Relaxed surfaces of CsAs26La27 (Pm-3m)

Miller indices refer to the conventional cell with roughly a = 11.2 Å. A slab's termination, or an adsorbate's site, needn't be the most stable one. Unless it was free, the lattice is the bulk crystal's, which may come from another functional.

A (110) slab (52 As, 2 Cs and 54 La atoms), relaxed in r2SCAN+rVV10 with the first 36 atoms held:
108
Lattice="11.2124 0 0 0 15.8568 0 0 0 29.7537" pbc="T T F"
La 2.051 7.928 13.217
La 9.161 7.928 13.217
As 0 0 13.507
As 3.763 0 13.512
As 7.449 0 13.512
La 1.851 2.656 13.463
La 5.606 2.654 13.464
La 9.362 2.656 13.463
As 3.76 5.27 13.46
As 7.453 5.27 13.46
La 5.606 7.928 13.501
As 3.76 10.587 13.46
As 7.453 10.587 13.46
La 1.851 13.201 13.463
La 5.606 13.202 13.464
La 9.362 13.201 13.463
As 0 5.445 13.635
As 0 10.411 13.635
La 1.852 0 16.118
La 5.606 0 16.118
La 9.36 0 16.118
As 0 2.611 16.118
As 3.763 2.607 16.118
As 7.449 2.607 16.118
La 2.051 5.027 16.118
La 9.161 5.027 16.118
La 5.606 5.311 16.118
Cs 0 7.928 16.118
As 3.512 7.928 16.118
As 7.701 7.928 16.118
La 5.606 10.546 16.118
La 2.051 10.83 16.118
La 9.161 10.83 16.118
As 0 13.245 16.118
As 3.763 13.25 16.118
As 7.449 13.25 16.118
Cs 0 0 6.162
As 3.319 0 7.978
As 7.894 0 7.978
As 0 5.424 8.135
As 0 10.433 8.135
As 3.836 5.353 8.152
As 7.376 5.353 8.152
As 3.836 10.504 8.152
As 7.376 10.504 8.152
La 2.013 3.185 8.314
La 9.199 3.185 8.314
La 5.606 7.928 8.332
La 2.013 12.671 8.314
La 9.199 12.671 8.314
La 5.606 2.275 8.39
La 1.891 7.928 8.378
La 9.322 7.928 8.378
La 5.606 13.581 8.39
As 0 2.568 10.652
As 0 13.288 10.652
As 3.754 2.612 10.803
As 7.459 2.612 10.803
La 5.606 5.207 10.781
As 0 7.928 10.797
As 3.77 7.928 10.801
As 7.442 7.928 10.801
La 5.606 10.65 10.781
As 3.754 13.245 10.803
As 7.459 13.245 10.803
La 1.985 0 10.876
La 9.228 0 10.876
La 1.851 5.265 10.986
La 9.362 5.265 10.986
La 1.851 10.592 10.986
La 9.362 10.592 10.986
La 5.606 0 11.168
La 5.606 7.928 18.445
As 0 5.446 18.61
As 0 10.411 18.61
La 1.881 2.449 18.702
La 9.331 2.449 18.702
La 1.881 13.407 18.702
La 9.331 13.407 18.702
As 0 0 18.838
As 3.739 0 18.787
As 7.473 0 18.787
As 3.766 5.308 18.816
As 7.446 5.308 18.816
As 3.766 10.548 18.816
As 7.446 10.548 18.816
La 5.606 2.806 18.859
La 5.606 13.051 18.859
La 2.021 7.928 19.206
La 9.191 7.928 19.206
La 5.606 0 21.199
La 1.87 4.983 21.238
La 9.343 4.983 21.238
La 1.87 10.873 21.238
La 9.343 10.873 21.238
La 5.606 5.629 21.324
La 5.606 10.228 21.324
La 1.897 0 21.407
La 9.316 0 21.407
As 0 2.565 21.423
As 0 13.292 21.423
As 3.752 2.613 21.475
As 7.46 2.613 21.475
As 3.752 13.244 21.475
As 7.46 13.244 21.475
As 0 7.928 21.583
As 3.699 7.928 21.609
As 7.513 7.928 21.609

A (110) slab (52 As, 2 Cs and 54 La atoms), relaxed in r2SCAN+rVV10 with the first 54 atoms held:
108
Lattice="11.2124 0 0 0 15.8568 0 0 0 32.2368" pbc="T T F"
La 1.852 0 13.635
La 5.606 0 13.635
La 9.36 0 13.635
As 0 2.611 13.635
As 3.763 2.607 13.635
As 7.449 2.607 13.635
La 2.051 5.027 13.635
La 9.161 5.027 13.635
La 5.606 5.311 13.635
Cs 0 7.928 13.635
As 3.512 7.928 13.635
As 7.701 7.928 13.635
La 5.606 10.546 13.635
La 2.051 10.83 13.635
La 9.161 10.83 13.635
As 0 13.245 13.635
As 3.763 13.25 13.635
As 7.449 13.25 13.635
As 0 5.445 16.118
As 0 10.411 16.118
As 0 0 16.247
As 3.763 0 16.242
As 7.449 0 16.242
La 1.851 2.656 16.291
La 5.606 2.654 16.29
La 9.362 2.656 16.291
As 3.76 5.27 16.294
As 7.453 5.27 16.294
La 5.606 7.928 16.253
As 3.76 10.587 16.294
As 7.453 10.587 16.294
La 1.851 13.201 16.291
La 5.606 13.202 16.29
La 9.362 13.201 16.291
La 2.051 7.928 16.537
La 9.161 7.928 16.537
La 2.051 0 18.663
La 9.161 0 18.663
La 5.606 0 18.947
As 3.76 2.659 18.905
As 7.453 2.659 18.905
La 1.851 5.273 18.908
La 5.606 5.274 18.909
La 9.362 5.273 18.908
La 1.851 10.584 18.908
La 5.606 10.583 18.909
La 9.362 10.584 18.908
As 3.76 13.198 18.905
As 7.453 13.198 18.905
As 0 7.928 18.952
As 3.763 7.928 18.957
As 7.449 7.928 18.957
As 0 2.483 19.081
As 0 13.374 19.081
As 3.411 2.769 8.207
As 7.801 2.769 8.207
As 0 8.072 8.209
As 3.813 13.042 8.198
As 7.399 13.042 8.198
As 3.797 7.913 8.3
As 7.416 7.913 8.3
As 0 13.055 8.341
La 1.876 10.655 8.44
La 9.336 10.655 8.44
La 2.066 15.278 8.358
La 9.146 15.278 8.358
La 5.606 0.704 8.453
La 5.606 5.252 8.517
La 1.932 5.646 8.514
La 9.281 5.646 8.514
La 5.606 10.364 8.57
As 0 0.086 10.642
La 5.606 13.339 10.728
La 2.086 8.065 10.807
La 9.126 8.065 10.807
As 3.762 0.007 10.884
As 7.45 0.007 10.884
La 1.993 2.481 10.96
La 9.22 2.481 10.96
As 3.749 5.274 10.964
As 7.463 5.274 10.964
As 0 5.374 10.976
As 3.765 10.626 10.972
As 7.447 10.626 10.972
La 1.863 13.211 11.121
La 9.349 13.211 11.121
La 5.606 2.797 11.237
La 5.606 7.822 11.194
As 0 10.401 11.153
La 2.006 2.807 21.449
La 9.207 2.807 21.449
La 5.606 2.974 21.429
La 5.606 7.857 21.442
La 1.905 8.056 21.438
La 9.307 8.056 21.438
La 1.994 12.902 21.374
La 9.218 12.902 21.374
La 5.606 13.201 21.399
As 3.747 5.359 21.593
As 7.466 5.359 21.593
As 0 5.503 21.556
As 0 10.534 21.625
As 3.806 10.546 21.616
As 7.406 10.546 21.616
As 3.259 15.76 21.732
As 7.954 15.76 21.732
As 0 3.775 23.346
Cs 0 0.414 24.291
